Relaxed structures: Mo3V on amorphous ZrO2

The learned potential PET-MAD made the oxide and the electrode by melting and quenching. DFT then relaxed the atoms toward forces of 0.1 eV/Å.

A periodic stack of oxide and electrode (Mo60O84V20Zr42), relaxed in r2SCAN:
206
Lattice="10.5 0 0 0 10.5 0 0 0 25.9559" pbc="T T T"
Zr 3.688 2.416 0.043
O 6.93 5.488 0.068
O 3.486 7.421 0.35
Zr 9.851 9.493 0.509
Zr 1.672 6.222 0.632
Zr 10.322 2.6 0.779
O 8.553 7.672 0.751
O 3.622 0.463 1.017
Zr 7.145 1.239 1.095
O 0.749 4.514 1.145
O 0.575 0.62 1.174
O 5.468 2.829 1.226
O 0.633 7.838 1.29
O 8.261 2.999 1.504
O 5.551 8.628 1.529
O 8.197 10.031 1.729
O 5.184 5.825 1.937
O 2.824 2.718 1.976
Zr 7.016 4.607 1.96
Zr 7.469 8.186 2.413
Zr 2.135 0.344 2.478
O 2.519 6.149 2.482
O 2.896 8.934 2.486
O 7.865 6.152 2.837
Zr 4.29 7.475 2.843
O 0.171 2.663 2.903
O 6.178 1.064 3
Zr 1.551 4.223 3.159
Zr 4.585 2.61 3.268
Zr 1.282 7.772 3.472
O 0.745 9.747 3.561
O 6.099 3.969 3.692
O 0.31 5.931 3.658
O 8.968 8.213 3.851
O 3.252 1.065 4.024
O 5.937 8.007 3.961
O 8.767 0.833 4.169
O 3.346 4.05 4.172
O 8.585 4.268 4.563
Zr 9.06 6.229 4.639
O 3.067 7.523 4.661
Zr 9.735 2.571 4.791
Zr 6.809 0.778 4.922
O 0.965 3.785 5.096
Zr 9.808 9.778 5.152
O 5.242 2.192 5.348
O 0.529 7.967 5.521
O 0.443 1.014 5.619
Zr 6.574 4.118 5.724
O 7.114 6.243 5.697
O 7.769 9.561 5.801
O 7.73 2.344 5.915
O 5.212 10.116 5.88
Zr 3.458 0.799 6.045
Zr 6.198 8.175 6.06
Zr 2.729 4.312 6.162
O 4.734 4.903 6.353
Zr 2.467 7.87 6.654
O 2.786 2.48 6.917
O 1.626 5.898 6.877
O 2.319 9.882 6.882
O 4.508 7.776 7.271
Mo 10.3 7.075 7.371
Mo 10.497 1.287 7.566
Mo 8.004 6.406 7.601
Mo 5.708 0.553 7.838
Mo 8.258 1.943 7.882
Mo 8.598 9.294 7.9
Mo 4.977 5.815 8.213
Mo 9.21 4.264 8.349
V 1.527 5.437 8.832
Mo 2.659 2.658 8.974
Mo 6.044 8.445 8.957
Mo 1.735 10.126 9.056
Mo 5.884 2.917 9.411
Mo 3.547 7.74 9.415
V 0.278 2.691 9.633
Mo 0.471 7.947 9.629
V 7.157 0.211 9.675
Mo 6.935 5.388 9.704
Mo 9.794 0.1 9.787
Mo 4.272 0.412 9.763
Mo 3.67 4.854 10.024
Mo 9.829 5.55 10.375
Mo 8.027 7.978 10.502
Mo 8.3 2.814 10.747
Mo 1.76 1.19 11.326
Mo 5.195 6.78 11.32
Mo 2.891 9.012 11.431
Mo 1.297 4.097 11.497
V 5.564 9.189 11.464
Mo 5.954 1.335 11.646
Mo 3.783 2.634 11.573
Mo 1.953 6.68 11.559
V 5.827 4.124 11.767
Mo 8.104 10.354 11.928
Mo 0.403 9.527 12.023
Mo 7.858 5.543 12.319
Mo 10.107 1.785 12.521
Mo 9.802 7.304 12.46
Mo 3.504 5.054 12.973
Mo 3.521 0.206 13.314
V 7.076 8.023 13.334
Mo 9.879 4.299 13.399
Mo 7.802 2.255 13.473
V 4.282 8.005 13.531
V 2.275 2.866 13.718
V 5.754 5.649 13.76
V 6.151 10.426 13.803
Mo 5.253 2.742 13.989
Mo 9.047 9.862 14.119
Mo 1.384 8.45 14.242
Mo 1.266 5.624 14.335
Mo 1.139 0.689 14.474
Mo 9.011 6.897 14.969
Mo 7.32 4.442 15.287
V 3.967 1.312 15.437
Mo 9.485 2.132 15.511
Mo 3.176 6.986 15.469
Mo 4.011 4.375 15.602
V 4.941 9.284 15.58
V 6.073 6.933 15.789
V 6.945 1.295 15.93
Mo 1.658 2.922 16.045
Mo 7.421 9.182 16.118
Mo 10.22 4.889 16.18
Mo 10.075 9.225 16.259
V 2.557 10.06 16.347
V 0.844 7.302 16.995
Mo 5.603 3.048 17.133
Mo 8.038 6.46 17.248
Mo 8.218 3.538 17.455
Mo 2.095 5.208 17.469
V 4.852 5.942 17.647
Mo 5.306 0.268 17.672
Mo 0.695 0.571 17.738
V 3.371 2.194 17.695
Mo 3.62 8.075 17.804
Mo 8.472 0.587 18.032
Mo 0.036 2.781 18.073
V 6.184 8.461 18.096
V 8.624 8.756 18.812
O 6.702 3.21 18.93
O 0.022 7.523 18.906
O 8.383 5.104 19.203
O 4.971 5.164 19.435
Zr 10.427 5.537 19.373
O 3.258 2.28 19.632
O 1.389 0.333 19.682
O 1.969 5.027 19.694
Zr 3.455 10.491 19.704
O 5.381 0.837 19.836
Zr 6.71 6.311 19.943
O 2.755 8.381 19.91
O 6.945 8.428 19.906
O 8.208 1.292 20.008
O 10.468 3.285 20.115
Zr 0.642 9.044 20.091
Zr 5.105 3.111 20.216
Zr 3.438 6.35 20.322
Zr 8.338 3.258 20.411
O 9.13 9.259 20.759
Zr 6.995 10.367 20.754
Zr 1.864 3.014 20.991
O 6.757 4.566 21.239
O 5.191 6.981 21.253
O 10.105 5.739 21.405
O 3.68 4.099 21.545
O 6.012 2.316 21.931
O 2.359 1.359 22.068
O 0.859 8.892 22.146
O 5.354 9.952 22.233
O 2.738 6.522 22.345
O 8.837 3.339 22.419
O 7.766 0.37 22.737
O 1.334 3.912 22.761
Zr 9.29 9.248 22.836
Zr 5.36 8.01 22.929
O 7.428 8.07 22.885
Zr 6.487 4.149 23.226
O 10.323 0.615 23.258
Zr 10.051 5.092 23.259
Zr 3.087 4.723 23.493
Zr 5.615 1.106 23.574
Zr 1.695 7.822 23.617
O 8.031 5.422 23.73
O 5.088 5.651 23.707
O 9.933 7.238 23.765
Zr 1.792 0.712 23.887
Zr 8.902 1.909 23.894
O 4.511 3.04 24.05
O 3.628 8.571 23.956
O 6.996 2.51 24.404
O 3.815 0.611 24.507
O 1.464 5.934 24.5
O 9.878 3.46 24.848
Zr 7.948 7.218 24.822
O 8.779 9.243 24.815
O 1.204 9.43 24.865
O 5.908 7.816 24.995
O 1.763 2.18 25.258
O 6.065 0.267 25.56
O 3.415 4.692 25.695
O 8.987 1.146 25.851
Zr 4.982 6.059 25.874
Zr 4.396 9.386 25.911

A periodic stack of oxide and electrode (Mo60O84V20Zr42), relaxed in r2SCAN:
206
Lattice="10.5 0 0 0 10.5 0 0 0 26.494" pbc="T T T"
Zr 7.243 5.455 0.239
Zr 2.371 3.034 0.488
Zr 7.469 0.811 0.638
O 3.188 1.094 0.621
Zr 9.719 3.142 0.876
Zr 9.35 8.513 1.163
O 1.005 4.277 1.379
O 0.399 6.915 1.381
O 3.245 6.295 1.564
O 0.444 1.785 1.706
O 8.003 2.593 1.804
O 8.974 4.929 1.846
Zr 2.247 8.2 1.766
O 6.215 4.962 1.995
O 0.577 9.389 1.985
O 6.009 0.999 2.189
O 8.596 10.437 2.151
O 3.595 3.129 2.276
O 3.804 9.466 2.445
O 8.241 7.598 2.518
Zr 4.021 1.075 2.596
Zr 0.263 5.504 2.975
Zr 3.884 5.027 3.081
Zr 0.123 0.505 3.17
Zr 7.618 4.182 3.252
O 2.127 0.8 3.571
O 2.365 7.808 3.74
O 6.254 9.326 3.778
Zr 7.301 0.672 3.857
O 2.046 5.093 3.928
O 4.876 6.691 3.89
O 9.148 1.684 4.082
O 6.629 2.728 4.173
Zr 4.347 8.626 4.292
O 9.576 4.284 4.357
Zr 7.588 7.919 4.373
O 10.319 6.883 4.491
O 4.465 0.852 4.632
O 8.665 9.614 4.708
O 7.383 5.741 4.801
O 4.441 4.229 4.965
O 0.398 0.321 5.386
O 1.318 2.773 5.521
Zr 2.477 0.813 5.607
Zr 1.574 7.409 5.601
Zr 9.957 2.334 5.818
O 5.774 7.946 5.847
O 2.904 9.201 5.797
O 7.049 0.98 5.944
Zr 5.536 2.472 5.913
Zr 5.422 5.87 5.939
Zr 9.241 5.635 6.034
O 3.303 6.348 6.105
Zr 2.562 4.316 6.306
O 8.558 7.604 6.331
O 0.794 5.555 6.445
O 3.522 2.37 6.482
Zr 9.391 9.708 6.663
O 6.278 4.163 6.931
O 9.071 3.732 7.057
O 0.592 8.656 7.08
O 9.8 1.073 7.565
Mo 6.421 0.307 7.785
Mo 5.431 8.425 7.798
Mo 2.614 8.924 8.025
Mo 3.529 6.568 8.26
V 3.816 2.29 8.371
Mo 8.331 7.264 8.385
V 5 4.448 8.468
Mo 0.776 5.834 8.545
Mo 7.562 3.989 8.69
Mo 1.215 1.264 9.001
Mo 10.156 3.576 8.962
V 4.316 0.045 9.083
Mo 0.053 8.253 9.228
V 8.993 1.287 9.353
Mo 2.361 3.954 9.644
Mo 6.286 6.48 9.598
Mo 7.366 9.327 9.613
Mo 6.444 1.812 9.747
V 9.068 5.622 10.127
V 4.415 8.398 10.174
V 2.002 7.137 10.436
Mo 2.177 9.877 10.571
Mo 5.227 3.785 10.827
Mo 3.517 1.827 10.919
Mo 3.921 5.926 11.132
Mo 9.997 10.165 11.134
Mo 0.67 2.082 11.326
V 8.509 7.726 11.337
Mo 0.73 5.052 11.405
Mo 8.73 3.282 11.475
V 7.586 0.067 11.627
V 4.984 0.02 11.736
V 7.122 5.316 11.856
Mo 6.034 7.916 12.049
Mo 0.704 8.136 12.403
Mo 6.459 2.426 12.64
Mo 2.667 3.706 12.591
V 3.525 8.229 12.635
Mo 2.565 0.237 12.934
V 9.554 5.964 13.191
Mo 4.842 5.261 13.395
V 8.671 8.8 13.414
Mo 8.596 1.353 13.466
Mo 0.202 3.525 13.671
V 1.873 6.253 13.671
Mo 0.143 0.047 13.882
Mo 4.387 2.298 13.91
Mo 6.237 9.966 13.941
Mo 7.944 4.2 14.22
Mo 6.941 7.007 14.163
Mo 1.948 1.746 14.959
Mo 4.438 7.22 15.079
Mo 2.242 9.02 15.078
Mo 2.87 4.564 15.252
Mo 0.1 7.855 15.328
Mo 6.583 1.684 15.533
V 8.539 9.906 15.509
Mo 4.297 10.473 15.459
Mo 5.729 4.516 15.7
Mo 9.516 2.173 15.833
Mo 0.064 4.907 15.768
Mo 8.49 6.771 15.984
Mo 6.448 8.915 16.461
Mo 0.261 10.495 16.601
Mo 4.097 2.704 16.705
Mo 2.135 6.674 16.666
V 1.291 2.875 16.98
Mo 7.971 4.121 16.973
Mo 6.492 6.503 17.36
Mo 2.52 0.565 17.451
V 4.142 8.643 17.507
Mo 7.962 0.907 17.583
Mo 4.152 5.649 17.671
V 10.268 6.242 17.829
Mo 5.169 0.568 17.959
V 1.324 8.63 18.007
Mo 9.225 8.606 18.033
Mo 6.129 2.895 18.242
Mo 9.633 3.422 18.557
Mo 10.242 1.092 18.8
O 4.687 9.334 19.267
O 0.23 5.162 19.393
O 3.641 4.976 19.536
Zr 6.729 9.324 19.642
Zr 2.11 6.303 19.849
O 1.995 8.456 19.904
O 5.815 3.433 20.129
O 8.65 8.507 20.085
Zr 3.105 10.276 20.276
O 8.859 3.539 20.496
O 9.774 0.442 20.691
Zr 0.148 8.967 20.773
O 6.383 7.62 21.03
Zr 3.99 3.727 21.175
O 6.981 0.161 21.308
O 3.161 1.763 21.268
O 10.352 6.905 21.297
Zr 10.243 4.761 21.429
O 1.872 4.864 21.44
O 3.373 6.849 21.613
Zr 7.123 3.702 21.663
O 4.447 9.587 21.828
O 1.532 10.309 21.83
Zr 8.242 7.374 21.899
O 8.274 5.379 22.118
Zr 8.711 0.531 22.415
O 5.388 4.764 22.379
O 5.621 2.391 22.506
O 0.386 2.993 22.526
Zr 4.956 7.627 22.528
O 9.491 9.036 22.689
Zr 5.596 0.372 22.931
Zr 1.85 1.653 22.868
O 8.233 2.509 22.992
O 3.095 3.517 23.239
Zr 2.209 5.98 23.235
O 1.564 7.85 23.309
O 7.032 7.543 23.532
O 0.108 5.347 23.684
O 10.331 0.889 23.761
O 7.283 10.365 23.877
O 4.112 6.347 24.056
Zr 0.691 9.409 24.062
Zr 4.92 3.497 24.242
O 4.977 9.088 24.218
Zr 9.755 2.994 24.339
O 2.307 0.185 24.405
O 4.719 1.452 24.625
O 6.418 4.311 25.348
Zr 6.861 8.627 25.257
O 1.93 6.041 25.405
O 0.886 2.833 25.572
Zr 10.465 6.241 25.598
O 0.123 8.344 25.643
Zr 3.925 10.273 25.703
O 9.211 4.543 25.791
O 8.745 1.958 25.912
O 3.744 4.146 25.99
Zr 3.868 6.367 26.087
O 8.483 7.047 26.214
O 5.86 6.98 26.26
O 8.331 9.631 26.271
O 3.189 8.415 26.402
O 5.859 10.157 26.396

A periodic stack of oxide and electrode (Mo60O84V20Zr42), relaxed in r2SCAN:
206
Lattice="10.5 0 0 0 10.5 0 0 0 25.8836" pbc="T T T"
O 2.609 2.267 0.065
Zr 3.796 4.12 0.206
Zr 7.421 9.544 0.169
O 9.05 3.419 0.319
O 5.423 5.401 0.336
Zr 7.244 2.234 0.402
O 1.435 8.233 0.492
O 5.148 2.463 0.652
O 2.485 5.544 0.829
O 0.591 0.826 0.943
O 9.442 9.026 0.933
O 5.855 0.17 1.21
O 8.328 0.743 1.282
O 7.806 5.948 1.291
O 3.142 10.425 1.428
O 0.831 3.382 1.737
O 10.426 5.92 1.694
Zr 5.785 6.835 1.76
O 4.361 8.222 1.877
O 7.159 8.382 2.075
Zr 2.205 1.749 2.214
O 7.214 3.247 2.281
O 3.509 3.63 2.337
Zr 2.112 8.78 2.314
Zr 9.247 4.036 2.393
Zr 8.986 7.309 2.486
Zr 9.743 0.16 2.566
Zr 1.838 5.004 2.811
Zr 5.059 9.913 2.965
Zr 5.413 2.661 3.095
O 1.362 0.13 3.219
O 2.146 6.984 3.198
O 0.006 8.599 3.235
O 3.93 1.169 3.384
O 9.641 2.152 3.363
O 8.49 5.539 3.57
O 5.632 6.285 3.621
O 6.342 1.004 3.848
O 0.162 4.489 4.114
O 3.36 9.191 4.114
O 1.952 2.412 4.297
O 8.796 10.207 4.311
O 6.022 9.061 4.543
O 2.841 5.135 4.65
O 5.298 3.508 4.854
O 8.528 7.621 4.863
Zr 2.472 0.373 5.129
Zr 0.053 2.569 5.23
Zr 2.671 7.212 5.221
Zr 6.342 7.191 5.257
Zr 9.354 5.711 5.43
Zr 10.131 8.997 5.504
Zr 7.176 10.495 5.466
O 0.411 0.625 5.63
O 0.542 6.861 5.592
Zr 3.326 3.668 5.934
O 1.724 9.034 5.938
O 8.886 3.71 6.034
O 4.48 7.162 6.22
O 3.695 1.55 6.299
O 7.258 5.684 6.266
Zr 6.699 3.635 6.412
O 7.134 1.669 6.556
O 1.446 3.221 6.642
O 8.69 9.723 6.855
O 4.819 4.371 7.244
Mo 1.072 6.366 7.628
Mo 4.811 8.577 7.786
Mo 3.539 5.963 8.018
Mo 1.662 8.806 8.043
Mo 4.142 0.714 8.105
Mo 9.354 4.355 8.092
Mo 7.278 8.866 8.215
Mo 7.26 6.196 8.424
V 1.549 2.965 8.515
Mo 9.914 10.178 8.462
Mo 6.639 1.443 8.618
Mo 5.745 4.019 9.088
Mo 9.661 7.311 9.165
V 1.838 0.681 9.441
Mo 9.802 2.328 9.497
V 5.208 7.205 9.696
Mo 0.8 4.875 9.818
Mo 3.344 9.385 10.145
Mo 2.358 6.926 10.218
Mo 6.023 10.026 10.186
Mo 4.317 1.892 10.349
Mo 8.345 4.827 10.375
Mo 3.682 4.463 10.508
V 8.515 9.982 10.488
Mo 0.622 9.092 10.809
Mo 7.512 1.928 11.006
Mo 7.665 7.665 10.951
Mo 1.699 2.63 11.1
V 6.114 5.707 11.398
Mo 10.267 0.944 11.5
V 10.296 6.425 11.478
Mo 4.85 8.422 11.867
Mo 2.744 0.337 12.342
Mo 9.674 3.681 12.355
Mo 1.82 4.919 12.514
V 6.585 3.613 12.617
V 4.043 6.143 12.623
Mo 1.795 8.037 12.729
V 7.367 9.994 12.829
Mo 5.529 1.152 12.86
V 3.94 3.137 12.897
V 8.153 5.686 12.972
Mo 9.283 8.027 13.032
V 0.052 10.119 13.447
Mo 6.517 7.638 13.628
Mo 1.337 2.129 13.67
Mo 8.484 1.64 13.765
V 4.423 9.513 14.023
V 0.134 5.718 14.074
Mo 5.657 5.337 14.497
Mo 2.773 7.031 14.736
Mo 2.848 4.393 15
Mo 2.169 9.799 15.017
Mo 8.142 4.021 15.082
Mo 3.526 1.571 15.186
Mo 5.809 2.849 15.177
Mo 6.325 0.305 15.417
V 8.688 6.479 15.436
Mo 8.498 9.378 15.407
Mo 0.198 8.051 15.462
Mo 0.094 3.487 15.56
Mo 0.259 0.745 15.719
Mo 6.39 7.851 16.114
Mo 8.506 1.615 16.432
Mo 4.344 9.458 16.632
Mo 4.142 6.537 16.726
Mo 1.085 5.837 16.834
Mo 4.269 4.084 17.228
V 6.713 5.216 17.176
Mo 1.906 2.987 17.448
Mo 2.147 8.22 17.466
Mo 2.112 0.373 17.634
V 4.669 1.435 17.552
Mo 6.837 2.756 17.75
Mo 9.453 4.536 17.661
Mo 9.552 9.702 17.722
V 8.619 7.241 17.764
V 7.033 9.871 17.888
V 0.086 1.626 18.237
Mo 5.947 7.088 18.494
O 1.456 6.651 18.772
O 3.151 3.996 19.096
O 9.839 8.279 19.283
O 2.253 9.542 19.288
O 4.324 1.232 19.41
Zr 4.354 9.635 19.535
Zr 3.184 6.085 19.623
O 6.813 2.845 19.719
O 6.426 9.794 19.774
O 9.452 4.497 19.985
Zr 7.446 4.806 19.967
O 0.383 1.424 20.139
Zr 4.765 3.096 20.05
Zr 10.464 6.398 20.206
O 4.489 7.607 20.199
Zr 0.479 9.808 20.332
Zr 7.957 8.602 20.404
O 6.812 6.739 20.499
Zr 0.052 3.119 21.11
O 1.172 4.943 21.224
O 1.415 7.793 21.183
O 9.123 10.013 21.497
O 6.021 4.271 21.6
O 3.768 5.513 21.577
O 9.194 7.126 21.638
O 3.87 10.193 21.723
O 3.882 2.626 21.828
Zr 5.496 6.592 22.063
O 1.302 10.232 22.158
O 9.075 2.597 22.268
O 6.604 1.147 22.362
O 6.946 8.624 22.397
O 1.441 2.721 22.649
Zr 2.668 1.077 22.758
Zr 2.438 4.597 22.893
Zr 2.244 8.361 22.899
Zr 8.569 0.811 23.009
O 4.322 7.98 22.964
Zr 5.455 9.87 22.993
Zr 5.668 2.889 23.089
O 7.032 6.117 23.343
Zr 8.67 7.644 23.538
O 2.226 6.435 23.807
O 4.473 1.254 23.855
O 0.389 8.111 24.026
O 4.088 4.051 24.055
O 8.866 9.558 24.328
O 10.286 1.175 24.379
O 2.426 10.154 24.416
O 6.868 3.558 24.611
O 1.181 4.341 24.729
O 9.425 6.068 24.724
O 7.268 0.868 24.791
O 5.368 9.519 24.942
Zr 7.483 5.456 25.251
O 7.332 7.661 25.277
Zr 0.282 9.793 25.288
Zr 0.898 6.378 25.456
Zr 0.451 2.674 25.601
Zr 4.252 0.529 25.777

A periodic stack of oxide and electrode (Mo60O84V20Zr42), relaxed in r2SCAN:
206
Lattice="10.5 0 0 0 10.5 0 0 0 25.6572" pbc="T T T"
Zr 7.24 8.633 0
Zr 7.606 5.112 0.187
Zr 4.255 6.378 0.179
Zr 6.717 1.612 0.312
O 8.499 2.943 0.272
O 8.106 10.462 0.307
Zr 3.989 9.764 0.513
O 2.882 4.985 0.678
O 10.349 1.231 1.146
O 8.271 7.21 1.167
O 0.312 3.736 1.31
O 3.404 7.914 1.386
O 10.431 9.061 1.385
O 5.036 1.113 1.503
O 0.373 6.55 1.635
O 2.602 0.349 1.665
O 5.71 8.988 1.767
O 5.388 6.088 1.945
O 7.878 4.497 2.147
Zr 1.63 5.073 2.167
O 7.444 1.645 2.319
Zr 9.183 2.757 2.323
Zr 0.781 0.052 2.615
Zr 3.638 1.91 2.935
Zr 9.334 7.774 2.861
Zr 6.496 10.469 3.144
Zr 4.424 7.579 3.167
O 8.221 9.442 3.282
O 4.82 3.579 3.362
O 2.944 6.061 3.371
Zr 6.362 4.87 3.477
O 2.24 3.544 3.589
O 9.966 1.33 3.697
O 10.072 3.896 3.961
O 7.823 6.599 4.024
O 2.08 1.068 4.1
O 4.775 0.833 4.151
O 0.131 9.264 4.164
O 0.017 6.719 4.256
O 2.958 8.575 4.294
O 5.596 8.851 4.423
O 5.192 6.158 4.73
O 7.272 0.78 4.952
Zr 0.782 2.536 4.981
Zr 3.381 4.843 4.972
O 7.357 3.953 5.053
Zr 9.165 5.398 5.083
Zr 9.089 10.387 5.234
Zr 1.231 7.933 5.522
Zr 4.021 9.899 5.524
O 2.408 6.335 6.007
Zr 6.479 7.502 5.995
O 8.051 8.754 5.957
Zr 6.23 2.092 6.143
O 4.637 3.57 6.051
O 0.108 1.06 6.287
O 1.949 3.671 6.253
O 2.175 9.659 6.528
O 7.881 6.039 6.748
O 4.708 0.854 6.839
O 4.881 8.621 6.91
Mo 8.16 3.873 7.204
Mo 5.539 4.658 7.623
V 3.342 3.629 7.676
V 0.76 10.34 7.688
Mo 0.542 4.206 7.922
Mo 9.762 6.314 7.882
V 2.01 6.39 7.934
Mo 8.786 9.043 7.867
Mo 9.421 1.844 7.995
Mo 3.031 8.754 8.272
V 4.715 1.172 8.746
Mo 5.855 8.628 8.833
Mo 2.31 1.874 8.913
V 6.827 2.986 8.943
Mo 7.226 6.104 9.039
Mo 4.278 6.264 9.089
V 0.523 8.206 9.117
Mo 7.279 0.2 9.183
V 8.89 4.385 9.782
V 2.412 4.612 9.904
V 4.654 3.876 10.141
V 8.526 7.951 10.131
Mo 9.927 10.344 10.145
V 0.501 2.805 10.213
V 2.005 10.106 10.169
Mo 0.376 5.946 10.48
V 4.52 9.785 10.63
Mo 2.628 7.529 10.709
Mo 8.419 1.84 10.805
V 5.756 1.71 11.077
Mo 5.997 7.096 11.068
Mo 3.215 1.772 11.298
Mo 6.803 4.239 11.559
Mo 6.989 9.878 11.673
V 0.003 8.448 11.894
Mo 8.464 6.308 12
Mo 9.669 3.606 12.142
Mo 4.092 5.657 12.103
Mo 0.74 1.226 12.205
Mo 2.034 4.156 12.288
Mo 2.341 9.752 12.701
Mo 4.561 8.295 12.879
Mo 4.807 3.454 13.233
Mo 9.166 0.231 13.348
Mo 4.851 0.394 13.322
Mo 7.039 2.011 13.302
V 2.079 7.132 13.282
Mo 0.15 5.792 13.446
Mo 7.811 8.42 13.529
Mo 2.703 1.73 14.057
Mo 8.264 4.484 14.135
Mo 6.346 6.231 14.193
Mo 0.318 3.05 14.423
V 0.231 8.664 14.599
Mo 2.44 4.458 14.85
V 6.855 10.452 14.938
V 9.014 6.841 14.957
Mo 3.952 6.382 15.109
Mo 0.654 0.607 15.223
Mo 2.936 9.313 15.235
Mo 8.521 2.167 15.42
Mo 5.391 8.516 15.388
Mo 6.047 3.91 15.542
Mo 4.564 1.678 15.707
Mo 1.405 7.021 15.895
Mo 10.332 4.827 16.225
Mo 8.902 9.95 16.404
Mo 7.466 7.837 16.666
Mo 1.649 2.926 16.943
Mo 7.804 5.164 16.944
Mo 6.809 1.731 17.09
Mo 2.753 0.652 17.264
Mo 10.004 1.572 17.345
Mo 5.351 6.148 17.259
Mo 5.23 10.08 17.437
Mo 4.237 3.929 17.497
Mo 9.774 7.365 17.464
Mo 0.836 9.318 17.463
V 2.398 5.562 17.613
Mo 3.429 8.064 17.636
O 0.63 2.805 19.039
O 7.956 4.94 19.038
O 5.257 7.358 18.957
O 7.241 1.969 19.171
O 4.632 3.019 19.306
O 2.712 0.942 19.444
O 1.731 5.593 19.391
O 9.663 6.77 19.412
O 5.619 10.11 19.431
Zr 7.648 10.417 19.426
Zr 10.046 4.621 19.497
Zr 7.334 6.938 19.536
O 0.607 9.285 19.519
O 2.904 8.136 19.739
Zr 6.478 3.675 19.849
Zr 2.69 3.087 19.868
Zr 0.61 0.752 19.988
Zr 3.856 6.294 20.097
Zr 0.907 7.437 20.445
Zr 3.81 9.949 20.382
O 7.955 8.627 20.459
O 9.232 0.718 20.743
O 8.79 3.673 21.037
O 5.866 5.917 20.995
O 3.343 4.491 21.217
O 1.5 2.174 21.4
O 0.212 5.445 21.368
O 7.013 0.106 21.763
O 6.338 3.018 21.757
O 4.276 0.946 21.87
O 2.559 6.879 21.873
O 2.072 10.025 21.89
O 4.523 8.756 22.047
O 0.054 8.227 22.102
Zr 8.134 1.816 22.174
O 8.196 6.712 22.279
Zr 8.703 8.935 22.389
Zr 9.295 4.917 22.707
Zr 2.458 1.341 22.982
Zr 2.474 5.069 23.01
Zr 6.252 6.648 22.959
Zr 5.482 10.28 23.103
Zr 2.538 8.487 23.305
O 9.127 0.221 23.373
O 9.082 2.996 23.497
O 6.839 8.591 23.498
O 3.433 3.095 23.559
Zr 5.467 3.495 23.563
O 7.102 4.862 23.583
O 0.79 4.222 23.664
O 4.458 5.507 23.74
O 6.488 1.692 23.867
O 3.453 10.466 24.224
O 1.767 6.655 24.314
O 0.883 1.404 24.392
O 9.119 8.423 24.615
O 4.082 8.098 24.671
O 1.149 9.071 24.755
O 9.394 5.517 24.881
Zr 10.44 3.062 25.067
O 6.327 6.678 25.181
O 5.785 10.189 25.194
Zr 10.084 10.364 25.182
Zr 0.144 7.281 25.441
O 5.978 3.628 25.603
